Relaxed point defects in Nd2PdO4 (Cmce)

Each is one defect in a periodic cell, named by the atoms that it adds and removes. Nearby atoms may have rearranged, and its site needn't be the most stable one. Unless it was free, the lattice is the bulk crystal's, which may come from another functional.

O in place of one Pd atom (Nd24O49Pd11, charge -3, atomic moments summing to 0.8 μB), loosely relaxed in r2SCAN:
84
Lattice="0 0 11.3525 6.2905 -8.5196 5.6763 6.2905 8.5196 5.6763" pbc="T T T"
Nd 1.848 -0.012 2.816
O 3.267 -4.256 4.182
O 3.175 -1.369 4.217
O 3.117 1.476 4.276
O 3.289 4.356 4.315
Nd 4.454 -5.935 5.59
Pd 0.025 -0.001 5.675
Nd 4.327 -0.002 5.676
Nd 4.458 5.932 5.759
O 6.321 -1.066 6.731
O 6.346 4.542 6.79
O 6.305 -6.769 7.022
O 3.29 -4.356 7.033
O 3.117 -1.478 7.078
O 3.173 1.368 7.132
O 3.27 4.255 7.169
O 6.347 -3.888 7.433
O 6.325 1.744 7.415
O 6.28 7.166 7.452
Nd 8.302 2.865 8.406
Nd 4.351 -2.826 8.479
Nd 1.848 0.011 8.535
Pd 6.291 -0.014 8.483
Pd 6.326 -5.591 8.575
Nd 8.271 -2.883 8.561
Nd 4.381 2.809 8.578
Pd 6.321 5.597 8.609
O 6.24 -7.402 9.633
O 6.265 -1.735 9.573
O 6.392 3.804 9.634
O 3.172 -4.18 9.896
O 3.107 -1.351 9.905
O 9.273 1.454 9.876
O 9.294 -1.402 9.972
O 3.066 1.472 9.953
O 3.218 4.286 10.02
O 6.147 1.035 10.235
O 6.413 -4.492 10.331
O 6.392 6.733 10.315
Nd 4.413 -5.7 11.281
Pd 6.301 2.756 11.339
Nd 8.341 5.589 11.296
Nd 8.34 -5.587 11.407
Pd 6.302 -2.757 11.363
Nd 4.267 -0.001 11.352
Nd 8.134 -0.001 11.351
O 11.027 -0.002 11.352
Nd 4.413 5.695 11.42
O 6.395 -6.736 12.388
O 6.416 4.49 12.372
O 6.148 -1.037 12.469
O 3.222 -4.287 12.68
O 9.29 1.4 12.732
O 3.068 -1.475 12.752
O 9.275 -1.457 12.823
O 3.104 1.348 12.798
O 3.171 4.178 12.808
O 6.397 -3.807 13.068
O 6.264 1.733 13.13
O 6.243 7.4 13.069
Nd 10.708 0.054 13.953
Pd 6.319 -5.599 14.094
Nd 4.383 -2.813 14.126
Nd 8.27 2.885 14.141
Pd 6.326 5.59 14.128
Pd 6.29 0.013 14.22
Nd 4.349 2.823 14.224
Nd 8.303 -2.865 14.295
O 6.277 -7.169 15.251
O 6.325 -1.746 15.288
O 6.343 3.886 15.27
O 9.469 1.486 15.545
O 9.58 -1.356 15.628
O 6.31 6.769 15.679
O 6.342 -4.544 15.913
O 6.318 1.064 15.972
Pd 6.309 -2.824 17.029
Nd 8.357 0 17.027
Pd 6.307 2.822 17.027
Nd 8.18 5.704 16.989
Nd 8.178 -5.705 17.067
O 9.578 1.354 18.429
O 9.471 -1.488 18.508
Nd 10.709 -0.056 20.101

Nd in place of one O atom (Nd25O47Pd12, charge +3), loosely relaxed in r2SCAN:
84
Lattice="0 0 11.3525 6.2905 -8.5196 5.6763 6.2905 8.5196 5.6763" pbc="T T T"
Nd 2.021 -0.258 2.598
O 3.144 -1.399 4.24
O 2.473 1.465 4.197
O 3.137 -4.247 4.367
Nd 4.303 0.021 5.63
Nd 4.298 -5.697 5.699
Pd 6.281 2.783 5.668
Nd 4.377 5.661 5.654
Pd 6.282 8.481 5.694
O 6.329 -0.896 6.63
O 6.239 4.488 6.804
O 3.196 -1.439 7.08
O 3.213 1.44 7.058
O 3.25 4.28 7.216
O 6.271 -7.208 7.288
O 6.263 -3.465 7.291
O 6.282 7.26 7.284
O 6.313 1.75 7.421
Pd 6.31 -5.292 8.034
Nd 8.279 -2.784 8.527
Nd 2.008 0.043 8.516
Pd 6.292 0.024 8.46
Pd 6.277 5.65 8.505
Nd 4.288 -2.826 8.583
Nd 4.435 2.848 8.561
Nd 8.147 2.808 8.635
O 6.286 -1.722 9.609
O 6.267 4.032 9.711
Nd 6.25 -7.022 9.839
O 3.1 -1.369 9.938
O 9.464 -1.358 9.919
O 3.198 1.469 9.91
O 6.257 7.218 9.863
O 9.426 -4.232 9.991
O 9.467 1.465 9.953
O 6.271 -4.621 10.158
O 6.317 1.177 10.196
Pd 6.292 -2.866 11.316
Nd 4.415 -0.018 11.285
Nd 8.174 -0.01 11.283
Nd 4.29 5.622 11.343
Pd 6.279 2.893 11.41
Nd 8.262 5.656 11.41
Nd 8.293 -5.481 11.592
Pd 6.264 8.206 11.634
Nd 4.273 -5.435 11.663
O 6.296 -6.857 12.438
O 6.3 -1.106 12.387
O 6.263 4.642 12.451
O 3.282 -1.554 12.706
O 9.278 -1.562 12.689
O 3.172 1.307 12.723
O 9.368 1.312 12.774
O 3.121 4.188 12.784
O 9.394 4.188 12.847
O 6.175 -4.043 13.003
O 6.265 1.817 13.116
O 6.359 7.313 13.4
Nd 10.535 -0.282 13.947
Pd 6.284 0.031 14.103
Pd 6.289 -5.691 14.215
Nd 8.153 -2.877 14.238
Nd 4.212 2.779 14.213
Nd 4.348 -2.889 14.28
Nd 8.304 2.761 14.268
Pd 6.28 5.582 14.275
O 6.246 -1.685 15.132
O 6.244 3.829 15.296
O 6.371 -7.365 15.376
O 9.389 -4.25 15.646
O 9.375 -1.413 15.565
O 10.148 1.459 15.591
O 9.386 4.269 15.725
O 6.267 -4.542 15.94
O 6.374 1.087 15.868
O 6.26 6.741 15.957
Pd 6.291 -2.627 16.919
Nd 8.261 -5.732 16.968
Nd 8.341 0.048 17.018
Nd 8.153 5.678 17.039
O 9.477 -1.433 18.426
O 9.421 1.443 18.481
O 9.235 4.282 18.614
Nd 10.65 0.025 19.906

Nd in place of one O atom (Nd25O47Pd12, charge +5), loosely relaxed in r2SCAN:
84
Lattice="0 0 11.3525 6.2905 -8.5196 5.6763 6.2905 8.5196 5.6763" pbc="T T T"
Nd 1.711 -0.099 3.174
O 3.3 -4.188 4.099
O 3.124 1.461 4.135
O 3.17 -1.42 4.235
O 3.244 4.286 4.375
Nd 4.478 -5.667 5.403
Nd 4.382 -0.038 5.617
Pd 6.304 2.824 5.731
Nd 4.317 5.497 5.928
O 6.235 -1.063 6.793
O 6.359 4.542 6.856
O 3.313 -4.434 6.965
O 3.12 -1.536 7.023
O 7.083 -6.888 7.135
O 3.224 1.334 7.113
O 3.128 4.093 7.265
O 6.541 -3.917 7.394
O 6.288 1.77 7.44
O 6.207 7.387 7.354
Nd 1.891 -0.043 8.22
Nd 4.421 -2.859 8.385
Nd 8.253 2.95 8.403
Pd 6.336 0.047 8.486
Pd 6.233 5.698 8.54
Pd 6.508 -5.621 8.574
Nd 8.334 -2.828 8.649
Nd 4.361 2.745 8.698
O 6.207 -1.645 9.674
O 6.399 4 9.669
O 6.129 -7.299 9.759
O 3.243 -4.242 9.785
O 2.931 -1.384 9.852
O 9.296 1.521 9.857
O 3.324 4.339 10.037
O 9.565 -1.268 10.071
O 6.184 1.194 10.212
O 6.392 6.885 10.213
O 6.375 -4.514 10.286
O 2.973 1.401 10.33
Nd 4.543 -0.254 11.069
Nd 4.407 -5.703 11.222
Pd 11.126 -0.346 11.322
Nd 1.232 0.035 11.295
Nd 8.309 5.544 11.253
Nd 8.257 -5.69 11.404
Pd 6.346 -2.83 11.383
Nd 8.153 0.026 11.364
Pd 6.301 2.884 11.379
Nd 4.454 5.75 11.485
O 10.032 1.026 12.425
O 6.327 -6.803 12.507
O 6.181 -1.108 12.519
O 3.214 -4.184 12.622
O 6.464 4.581 12.552
O 2.922 -1.033 12.654
O 9.277 -1.539 12.868
O 3.344 4.186 12.938
O 6.316 -3.902 13.078
O 6.387 1.737 13.07
O 6.172 7.405 13.11
Nd 4.353 -2.68 14.028
Nd 8.294 2.889 14.087
Pd 6.303 -5.637 14.165
Pd 6.307 0.035 14.203
Nd 8.205 -2.893 14.317
Pd 6.212 5.703 14.253
Nd 10.633 -0.137 14.355
Nd 4.553 2.896 14.399
O 6.219 -1.669 15.323
O 6.239 -7.221 15.394
O 6.509 4.002 15.387
O 9.372 1.448 15.461
O 9.423 -1.423 15.752
O 6.437 -4.448 15.867
O 6.212 1.165 15.912
O 6.145 6.873 15.962
Nd 8.188 5.422 16.849
Pd 6.322 -2.761 17.035
Nd 8.19 0.019 17.021
Nd 8.223 -5.264 17.119
Pd 12.524 0.021 17.084
O 9.427 1.456 18.326
O 9.391 -1.441 18.535
Nd 10.585 0.135 19.764

Nd in place of one Pd atom (Nd25O48Pd11, charge +1), loosely relaxed in r2SCAN:
84
Lattice="0 0 11.3525 6.2905 -8.5196 5.6763 6.2905 8.5196 5.6763" pbc="T T T"
Nd 1.992 0.022 2.791
O 3.173 1.478 4.214
O 3.08 -1.367 4.299
Nd 4.364 5.437 5.553
Pd 0.049 0 5.674
Nd 4.322 0.002 5.677
Nd 4.36 -5.445 5.79
O 6.282 -1.093 6.78
O 6.253 4.543 6.793
O 6.367 -6.805 6.904
O 3.173 -1.479 7.139
O 3.072 1.364 7.055
O 6.186 -3.914 7.403
O 6.281 1.735 7.421
O 6.454 7.287 7.359
Nd 4.314 2.865 8.423
Pd 6.301 -5.624 8.525
Nd 8.215 -2.799 8.453
Pd 6.325 0 8.514
Pd 6.335 5.656 8.538
Nd 4.315 -2.846 8.608
Nd 1.988 -0.027 8.565
Nd 8.23 2.783 8.639
O 6.389 -7.379 9.644
O 6.327 -1.726 9.621
O 6.204 3.913 9.623
O 9.311 -4.246 9.835
O 9.678 -1.322 9.923
O 3.281 1.453 9.906
O 3.185 -1.357 10.012
O 9.747 1.457 9.992
O 9.343 4.323 10.041
O 6.543 1.111 10.226
O 6.161 6.815 10.224
O 6.154 -4.542 10.269
Nd 8.144 -5.746 11.272
Nd 8.373 -0.001 11.35
Nd 11.767 -0.008 11.349
Pd 6.308 2.824 11.341
Nd 4.274 5.609 11.278
Nd 4.271 -5.61 11.42
Pd 6.312 -2.825 11.36
Nd 4.469 0 11.351
Nd 8.144 5.745 11.431
O 6.156 4.54 12.432
O 6.156 -6.817 12.478
O 6.547 -1.112 12.475
O 9.347 -4.323 12.66
O 9.762 -1.451 12.703
O 3.179 1.357 12.691
O 3.29 -1.452 12.8
O 9.663 1.326 12.779
O 9.316 4.246 12.867
O 6.214 -3.913 13.079
O 6.321 1.725 13.08
O 6.388 7.378 13.056
Nd 8.236 -2.779 14.057
Nd 4.311 2.846 14.097
Pd 6.334 -5.657 14.163
Pd 6.324 -0.001 14.187
Nd 8.21 2.799 14.245
Pd 6.306 5.623 14.174
Nd 4.32 -2.869 14.282
Nd 10.706 -0.035 14.419
O 6.441 -7.29 15.341
O 6.29 -1.738 15.279
O 6.177 3.917 15.302
O 9.354 -4.212 15.498
O 9.345 -1.382 15.59
O 9.448 1.464 15.646
O 9.326 4.315 15.679
O 6.381 6.803 15.796
O 6.247 -4.545 15.908
O 6.278 1.092 15.921
Nd 8.215 -5.743 16.922
Pd 6.31 -2.815 17.017
Nd 8.167 0 17.023
Pd 6.312 2.814 17.037
Nd 8.223 5.745 17.137
O 9.329 -4.316 18.374
O 9.449 -1.462 18.403
O 9.339 1.382 18.46
O 9.361 4.213 18.556
Nd 10.705 0.042 19.632

Pd in place of one O atom (Nd24O47Pd13, charge +2), loosely relaxed in r2SCAN:
84
Lattice="0 0 11.3525 6.2905 -8.5196 5.6763 6.2905 8.5196 5.6763" pbc="T T T"
Nd 1.804 -0.22 3.201
O 3.071 1.437 4.232
O 3.24 -1.426 4.445
Nd 4.438 5.618 5.607
Nd 4.238 -5.668 5.656
Pd 6.258 -2.789 5.672
Pd 6.269 2.843 5.673
Nd 4.343 0.06 5.809
O 6.106 -6.768 6.776
O 6.323 -1.072 6.755
O 6.384 4.572 6.775
O 3.175 4.207 7.054
O 3.21 -1.468 7.237
O 3.01 1.369 7.195
O 6.392 -3.963 7.365
O 6.111 1.748 7.384
O 6.341 7.405 7.389
Pd 6.357 0.032 8.449
Pd 6.266 -5.684 8.508
Nd 8.3 -2.832 8.46
Nd 8.158 2.855 8.506
Pd 6.255 5.671 8.497
Nd 4.396 -2.918 8.576
Nd 4.23 2.847 8.575
Nd 1.968 -0.081 8.684
O 6.123 3.973 9.628
O 6.223 -7.386 9.663
O 6.391 -1.671 9.662
O 9.601 -1.408 9.82
O 9.48 1.473 9.837
O 9.385 -4.238 9.924
O 3.375 -1.393 10.027
O 9.286 4.318 9.97
O 6.513 1.189 10.145
O 6.189 -4.58 10.236
O 3.135 1.52 10.203
O 6.439 6.836 10.212
Nd 4.897 -0.164 11.219
Nd 8.4 -0.064 11.226
Nd 4.25 -5.678 11.333
Pd 12.44 0.005 11.34
Pd 6.288 2.858 11.339
Nd 4.362 5.623 11.264
Nd 8.169 -5.676 11.379
Pd 6.364 -2.894 11.356
Nd 8.241 5.705 11.514
Pd 2.464 0.405 11.899
O 6.139 -6.784 12.467
O 6.599 -1.197 12.522
O 6.258 4.562 12.474
O 9.598 -1.461 12.664
O 9.308 1.386 12.731
O 3.144 4.077 12.735
O 3.183 -4.255 12.832
O 9.435 4.202 12.839
O 3.25 -1.295 12.943
O 6.026 1.641 12.981
O 6.331 -3.956 13.078
O 6.412 7.41 13.096
Nd 8.274 -2.731 14.05
Nd 10.642 0.081 14.111
Pd 6.242 -5.679 14.168
Pd 6.296 -0.003 14.195
Nd 8.151 2.852 14.191
Pd 6.259 5.681 14.195
Nd 4.376 -2.891 14.331
Nd 4.327 2.826 14.253
O 6.29 -7.388 15.297
O 6.399 -1.707 15.308
O 6.133 3.948 15.295
O 9.533 -1.36 15.519
O 9.379 1.486 15.547
O 9.283 -4.163 15.574
O 9.315 4.325 15.636
O 6.059 -4.478 15.853
O 6.205 1.128 15.898
O 6.473 6.822 15.888
Nd 8.239 -0.051 16.917
Nd 7.979 -5.452 16.969
Pd 12.535 0.009 17.073
Nd 8.313 5.767 17.138
O 9.483 -1.507 18.346
O 9.304 1.375 18.392
Nd 10.666 0.054 19.736

Pd in place of one O atom (Nd24O47Pd13, charge +4), loosely relaxed in r2SCAN:
84
Lattice="0 0 11.3525 6.2905 -8.5196 5.6763 6.2905 8.5196 5.6763" pbc="T T T"
Nd 1.586 -0.296 3.096
O 3.124 1.438 3.546
O 3.059 -1.443 4.33
O 3.376 4.282 4.284
Nd 4.231 -5.697 5.636
Pd 6.247 -2.769 5.64
Nd 4.356 -0.057 5.638
Pd 6.277 -8.484 5.682
Pd 6.345 2.859 5.75
Nd 4.435 5.748 5.762
O 6.224 -1.061 6.737
O 6.134 -6.784 6.793
O 6.37 4.569 6.836
O 3.145 -1.469 7.094
O 3.149 1.344 7.091
O 3.141 4.192 7.088
O 6.479 -4.002 7.277
O 6.184 1.767 7.436
O 6.16 7.341 7.357
Nd 4.429 -2.864 8.415
Pd 6.354 0.024 8.45
Pd 6.265 -5.687 8.498
Nd 1.936 -0.056 8.548
Nd 8.186 2.841 8.491
Pd 6.232 5.633 8.534
Nd 8.291 -2.964 8.615
Nd 4.25 2.841 8.581
O 6.352 -1.721 9.598
O 6.199 -7.37 9.681
O 6.068 3.969 9.678
O 3.322 -4.215 9.925
O 3.232 -1.441 9.857
O 9.467 -1.417 9.94
O 9.429 1.446 9.879
O 9.266 4.302 9.94
O 6.525 -4.545 10.177
O 6.395 1.15 10.179
O 6.221 6.8 10.264
O 3.158 1.433 10.617
Nd 4.712 -0.29 11.082
Nd 8.337 -5.686 11.267
Pd 6.352 -2.887 11.329
Nd 4.293 5.554 11.251
Nd 4.395 -5.674 11.378
Nd 8.288 0.002 11.352
Pd 6.319 2.832 11.363
Nd 8.151 5.654 11.451
O 6.407 -6.749 12.421
O 6.424 -1.179 12.504
O 6.108 4.516 12.582
O 3.144 -4.189 12.773
O 9.44 -1.465 12.771
O 3.145 -0.712 12.763
Pd 3.154 1.394 12.76
O 9.444 1.365 12.773
O 3.155 3.489 12.757
O 9.441 4.223 12.767
O 6.207 -3.952 13.025
O 6.475 1.734 13.066
O 6.355 7.46 13.124
Pd 6.242 -5.661 14.109
Nd 8.146 -2.768 14.095
Pd 6.306 0.036 14.179
Nd 10.588 -0.005 14.198
Nd 8.364 2.826 14.229
Pd 6.337 5.748 14.219
Nd 4.319 -2.891 14.307
Nd 4.805 3.017 14.357
O 6.404 -7.308 15.332
O 6.186 -1.651 15.304
O 6.656 4.133 15.481
O 9.216 -4.234 15.567
O 9.397 -1.417 15.606
O 5.932 -4.386 15.731
O 9.449 1.446 15.666
O 6.163 1.22 15.874
O 6.395 6.869 15.907
Nd 7.784 -5.495 16.853
Nd 8.263 5.628 16.908
Nd 8.252 -0.041 17.025
Pd 12.519 0.025 17.089
O 9.434 -1.66 18.446
O 9.44 1.356 18.448
Nd 10.623 -0.045 19.874

Pd in place of one O atom (Nd24O47Pd13, charge +3, atomic moments summing to 0.9 μB), loosely relaxed in r2SCAN:
84
Lattice="0 0 11.3525 6.2905 -8.5196 5.6763 6.2905 8.5196 5.6763" pbc="T T T"
Nd 1.782 -0.224 3.176
O 3.087 1.436 4.16
O 3.212 -1.425 4.429
Nd 4.42 5.622 5.622
Nd 4.272 -5.649 5.682
Pd 6.26 -2.785 5.681
Pd 6.277 2.836 5.679
Nd 4.352 0.054 5.77
O 6.206 -6.764 6.786
O 6.308 -1.065 6.75
O 6.339 4.555 6.795
O 3.14 4.208 7.046
O 3.027 1.377 7.142
O 3.203 -1.457 7.244
O 6.327 -3.93 7.399
O 6.116 1.749 7.382
O 6.319 7.406 7.392
Pd 6.371 0.039 8.433
Pd 6.268 -5.669 8.516
Nd 8.289 -2.844 8.463
Nd 8.168 2.832 8.543
Nd 4.228 2.869 8.533
Pd 6.246 5.671 8.509
Nd 4.392 -2.877 8.59
Nd 1.916 -0.039 8.58
O 6.123 3.979 9.637
O 6.241 -7.371 9.668
O 6.362 -1.637 9.698
O 9.581 -1.412 9.83
O 9.397 -4.233 9.918
O 9.522 1.477 9.868
O 9.298 4.311 9.993
O 3.306 -1.271 10.109
O 6.578 1.22 10.116
O 3.051 1.532 10.148
O 6.183 -4.578 10.244
O 6.439 6.845 10.206
Nd 5.06 -0.144 11.223
Nd 8.175 -5.685 11.336
Nd 8.454 -0.044 11.254
Pd 6.29 2.867 11.342
Nd 4.353 5.621 11.27
Nd 4.266 -5.676 11.367
Pd 6.375 -2.91 11.369
Pd 12.434 0.013 11.35
Nd 8.235 5.7 11.516
Pd 2.522 0.18 11.626
O 6.172 -6.789 12.475
O 6.638 -1.22 12.55
O 6.247 4.556 12.489
O 9.605 -1.456 12.688
O 3.127 4.048 12.736
O 3.159 -4.265 12.845
O 9.353 1.403 12.762
O 3.147 -1.32 12.922
O 5.956 1.571 12.92
O 9.452 4.225 12.859
O 6.295 -3.955 13.089
O 6.383 7.396 13.081
Nd 8.264 -2.734 14.063
Pd 6.245 -5.677 14.172
Pd 6.302 -0.007 14.21
Nd 10.65 0.07 14.15
Nd 8.189 2.864 14.209
Pd 6.254 5.683 14.203
Nd 4.354 -2.903 14.333
Nd 4.372 2.87 14.268
O 6.279 -7.388 15.301
O 6.376 -1.709 15.316
O 6.19 3.953 15.307
O 9.52 -1.361 15.537
O 9.3 -4.169 15.569
O 9.394 1.499 15.576
O 9.343 4.349 15.641
O 6.077 -4.472 15.857
O 6.221 1.133 15.897
O 6.431 6.818 15.902
Nd 7.976 -5.452 16.94
Nd 8.243 -0.045 16.937
Pd 12.526 0.01 17.066
Nd 8.242 5.683 17.136
O 9.47 -1.523 18.359
O 9.314 1.369 18.415
Nd 10.661 0.041 19.75

Pd in place of one Nd atom (Nd23O48Pd13, charge -1), loosely relaxed in r2SCAN:
84
Lattice="0 0 11.3525 6.2905 -8.5196 5.6763 6.2905 8.5196 5.6763" pbc="T T T"
Nd 1.922 0.008 2.862
O 3.172 4.293 4.247
O 3.129 -4.205 4.261
O 3.116 -1.372 4.256
O 3.136 1.478 4.258
Nd 4.365 -5.67 5.682
Pd 6.279 -2.839 5.68
Nd 4.336 0 5.676
Pd 6.28 2.839 5.673
Nd 4.366 5.67 5.669
O 6.286 -6.777 6.792
O 6.236 -1.12 6.799
O 6.289 4.58 6.778
O 3.17 -4.293 7.104
O 3.134 -1.477 7.093
O 3.118 1.372 7.096
O 3.131 4.205 7.09
O 6.324 -3.945 7.42
O 6.229 1.73 7.384
O 6.297 7.426 7.421
Pd 6.281 -5.672 8.528
Nd 4.387 -2.805 8.528
Nd 8.265 -2.848 8.518
Nd 1.922 -0.005 8.49
Nd 4.333 2.834 8.53
Pd 6.29 5.688 8.507
Pd 6.257 -0.002 8.551
Nd 8.196 2.786 8.578
O 6.292 -7.41 9.628
O 6.378 -1.738 9.618
O 6.225 3.974 9.626
O 3.172 -4.194 9.932
O 3.137 -1.379 9.902
O 9.455 -1.373 9.928
O 9.528 1.471 9.941
O 3.136 1.461 9.958
O 6.663 1.295 10.055
O 6.265 -4.562 10.246
O 6.273 6.788 10.249
Nd 8.222 -5.665 11.342
Nd 4.328 5.659 11.318
Nd 4.33 -5.659 11.387
Pd 6.26 -2.803 11.353
Pd 0.018 0 11.353
Pd 3.237 0.002 11.353
Nd 8.242 0 11.352
Pd 6.26 2.803 11.352
Nd 8.22 5.665 11.363
O 6.277 -6.787 12.457
O 6.261 4.56 12.461
O 6.663 -1.292 12.646
O 3.133 -1.459 12.748
O 9.53 -1.471 12.765
O 3.137 1.383 12.803
O 9.456 1.372 12.778
O 3.171 4.194 12.772
O 6.226 -3.972 13.081
O 6.38 1.737 13.087
O 6.293 7.411 13.078
Nd 8.196 -2.786 14.125
Pd 6.29 -5.686 14.199
Nd 4.333 -2.834 14.176
Pd 6.259 0 14.155
Nd 10.64 0.002 14.197
Nd 4.389 2.806 14.176
Nd 8.266 2.847 14.188
Pd 6.282 5.673 14.178
O 6.296 -7.425 15.286
O 6.228 -1.731 15.321
O 6.324 3.946 15.286
O 9.398 -4.213 15.597
O 9.4 -1.36 15.6
O 9.43 1.478 15.633
O 6.286 -4.579 15.928
O 6.236 1.119 15.907
O 6.288 6.78 15.914
Nd 8.219 -5.644 17.045
Nd 8.199 0.001 17.03
Pd 12.568 0 17.029
Nd 8.221 5.646 17.012
O 9.429 -1.477 18.426
O 9.403 1.36 18.459
O 9.399 4.214 18.459
Nd 10.64 -0.003 19.863

One O vacancy (Nd64O127Pd32, charge +2), loosely relaxed in r2SCAN:
223
Lattice="0 11.3595 11.3525 0 -11.3595 11.3525 12.581 0 11.3525" pbc="T T T"
Nd 1.758 -0.182 3.014
O 3.135 -1.403 4.282
O 0.114 -1.677 4.511
O 0.018 3.952 4.562
Nd 1.949 2.832 5.638
Nd 1.964 -2.877 5.702
Nd 4.363 -0.02 5.652
O 0.012 -3.946 6.779
O 6.272 -1.096 6.776
O 0.013 1.747 6.779
O 3.154 1.362 7.014
O 3.165 -1.479 7.09
O 3.119 4.195 7.077
O 0.006 -1.102 7.411
O 6.294 1.74 7.418
Nd 1.941 -5.66 8.483
Nd 4.356 -2.845 8.526
Nd 1.962 -0.001 8.498
Pd 6.286 0.001 8.515
Nd 4.34 2.846 8.498
Nd 1.921 5.663 8.521
O 6.293 -1.733 9.622
O 0.02 1.1 9.613
O 6.284 3.941 9.616
O 3.096 -7.05 9.92
O 3.152 -4.227 9.933
O 3.137 -1.373 9.93
O 9.442 -1.362 9.934
O 3.152 1.473 9.907
O 3.156 4.317 9.927
O 6.288 1.104 10.249
O 0.015 3.947 10.244
O 0.006 9.632 10.238
O 6.253 -4.584 10.261
O 0.007 -1.74 10.251
Nd 1.803 -8.432 11.245
Nd 4.345 -5.719 11.337
Nd 1.952 -2.858 11.348
Nd 4.342 -0.008 11.349
Nd 8.227 0 11.347
Pd 12.568 -0.004 11.349
Nd 1.956 2.838 11.346
Pd 6.286 -2.841 11.355
Pd 0.007 -0.001 11.351
Pd 6.284 2.841 11.354
Nd 4.332 5.693 11.352
Nd 1.937 8.552 11.355
O 0.007 7.413 12.444
O 0.117 -9.658 12.486
O 6.264 -6.797 12.485
O -0.001 -3.94 12.451
O 6.283 -1.103 12.455
O 0.01 1.737 12.454
O 6.284 4.578 12.455
O 3.144 -7.383 12.77
O 3.146 -4.399 12.77
O 3.146 -1.502 12.771
O 9.415 -1.472 12.773
O 3.147 1.363 12.771
O 9.435 1.376 12.765
O 3.145 4.227 12.771
O 9.444 4.208 12.775
O 3.146 7.127 12.771
O 0.025 -6.797 13.058
O 6.294 -3.939 13.092
O 0.008 -1.104 13.088
O 12.517 -1.137 13.058
O 6.283 1.737 13.09
O 0.006 4.577 13.088
O 6.287 7.413 13.1
Nd 1.944 -5.718 14.204
Pd 6.304 -5.656 14.198
Nd 4.339 -2.858 14.193
Pd 0.007 -2.842 14.188
Nd 8.238 -2.842 14.198
Nd 1.951 -0.009 14.193
Pd 6.285 0 14.193
Nd 10.593 0.004 14.189
Pd 0.008 2.84 14.189
Nd 4.336 2.839 14.197
Pd 12.57 2.841 14.192
Nd 8.225 2.851 14.191
Nd 1.959 5.695 14.189
Pd 6.293 5.678 14.191
Nd 4.356 8.552 14.187
Nd 4.487 -8.431 14.296
O 6.321 -7.378 15.333
O 0.037 -4.584 15.283
O 6.282 -1.74 15.292
O 0.005 1.104 15.294
O 12.516 1.129 15.323
O 6.276 3.947 15.3
O 0.011 6.78 15.289
O 6.284 9.632 15.306
O 3.111 -9.916 15.376
O 9.424 -7.051 15.604
O 3.192 -7.05 15.62
O 3.138 -4.226 15.608
O 9.455 -4.206 15.617
O 3.154 -1.374 15.612
O 9.448 -1.371 15.62
O 3.141 1.472 15.635
O 9.413 1.477 15.608
O 3.134 4.317 15.614
O 9.442 4.316 15.607
O 3.181 7.16 15.599
O 6.259 -10.225 15.913
O 6.294 -4.564 15.93
O 6.273 1.1 15.931
O 0.004 3.941 15.927
O 6.304 6.789 15.924
Nd 8.243 -5.671 17.029
Nd 1.935 -2.845 17.017
Pd 6.294 -2.834 17.028
Nd 10.645 -2.836 17.039
Pd 0.006 0.001 17.028
Nd 4.329 -0.002 17.045
Nd 8.235 0.003 17.027
Nd 1.95 2.844 17.043
Pd 6.293 2.837 17.03
Nd 10.629 2.844 17.026
Nd 4.369 5.663 17.021
Nd 8.245 5.683 17.029
Pd 6.297 8.52 17.035
Pd 6.308 -8.512 17.056
Nd 4.349 -5.66 17.056
Pd 12.552 0.016 17.054
O 6.291 -6.779 18.146
O 6.286 -1.102 18.132
O 6.306 4.574 18.139
O 9.435 -7.143 18.449
O 9.436 -4.292 18.449
O 9.436 -1.471 18.449
O 9.436 1.368 18.449
O 9.435 4.207 18.45
O 3.17 7.035 18.443
O 9.437 7.055 18.449
O 9.436 9.899 18.449
O 3.121 -4.325 18.45
O 3.126 -1.48 18.453
O 3.137 1.361 18.528
O 3.171 4.194 18.464
O 12.578 -6.78 18.749
O 6.28 -3.946 18.764
O 0.019 -1.096 18.768
O 6.28 1.747 18.765
O 12.563 4.573 18.757
O 6.298 7.416 18.767
Nd 4.327 -2.878 19.84
Pd 6.321 0.015 19.842
Nd 8.242 -8.52 19.876
Pd 6.298 -5.683 19.875
Nd 10.628 -5.672 19.869
Nd 8.228 -2.836 19.859
Pd 12.577 -2.834 19.868
Nd 1.929 -0.02 19.891
Nd 10.638 0.003 19.871
Nd 4.342 2.831 19.903
Nd 8.243 2.843 19.874
Pd 12.579 2.837 19.867
Pd 6.295 5.682 19.871
Nd 10.627 5.682 19.87
Nd 8.239 8.527 19.867
Pd 12.575 8.52 19.861
O 12.578 -4.563 20.965
O 6.176 -1.678 21.032
O 0.033 1.134 20.983
O 6.27 3.951 20.981
O 12.567 6.789 20.972
O 9.447 -9.886 21.288
O 9.447 -7.051 21.295
O 3.109 -4.2 21.295
O 9.418 -4.206 21.28
O 3.157 -1.403 21.26
O 9.425 -1.371 21.279
O 9.462 1.477 21.291
O 9.429 4.316 21.293
O 9.42 7.155 21.291
O 3.183 1.443 21.52
O 12.549 -7.379 21.562
O 6.28 -4.58 21.606
O 6.361 1.128 21.573
Nd 4.536 -0.183 22.528
Nd 10.624 -8.517 22.709
Nd 8.238 -5.688 22.71
Pd 12.567 -5.656 22.697
Pd 6.324 -2.869 22.722
Nd 10.634 -2.843 22.7
Nd 8.281 0.004 22.71
Pd 6.302 2.841 22.704
Nd 10.649 2.852 22.709
Nd 8.23 5.686 22.708
Pd 12.579 5.678 22.705
Nd 10.624 8.522 22.705
O 6.358 -1.138 23.839
O 9.435 -4.313 24.122
O 9.459 -1.472 24.125
O 3.147 -1.228 24.124
O 9.439 1.376 24.134
O 9.426 4.208 24.124
O 9.437 7.047 24.129
O 6.172 1.7 24.409
Nd 10.641 -5.674 25.543
Nd 8.249 -2.837 25.546
Pd 6.304 -0.004 25.548
Nd 8.248 2.841 25.542
Nd 10.633 5.671 25.54
Pd 12.548 8.492 25.526
Nd 10.647 -0.002 25.552
O 9.453 -4.204 26.96
O 9.43 -1.361 26.966
O 9.425 1.474 26.962
O 12.579 -1.734 27.274
Pd 12.577 -5.677 28.378
Nd 10.634 -2.832 28.384
Nd 8.236 0.004 28.387
Nd 10.629 2.84 28.375
Pd 12.573 5.677 28.373
O 12.575 -3.943 29.482
O 12.579 1.739 29.477
O 9.436 1.374 29.802
Nd 10.636 0.004 31.216
Pd 12.563 2.847 31.192
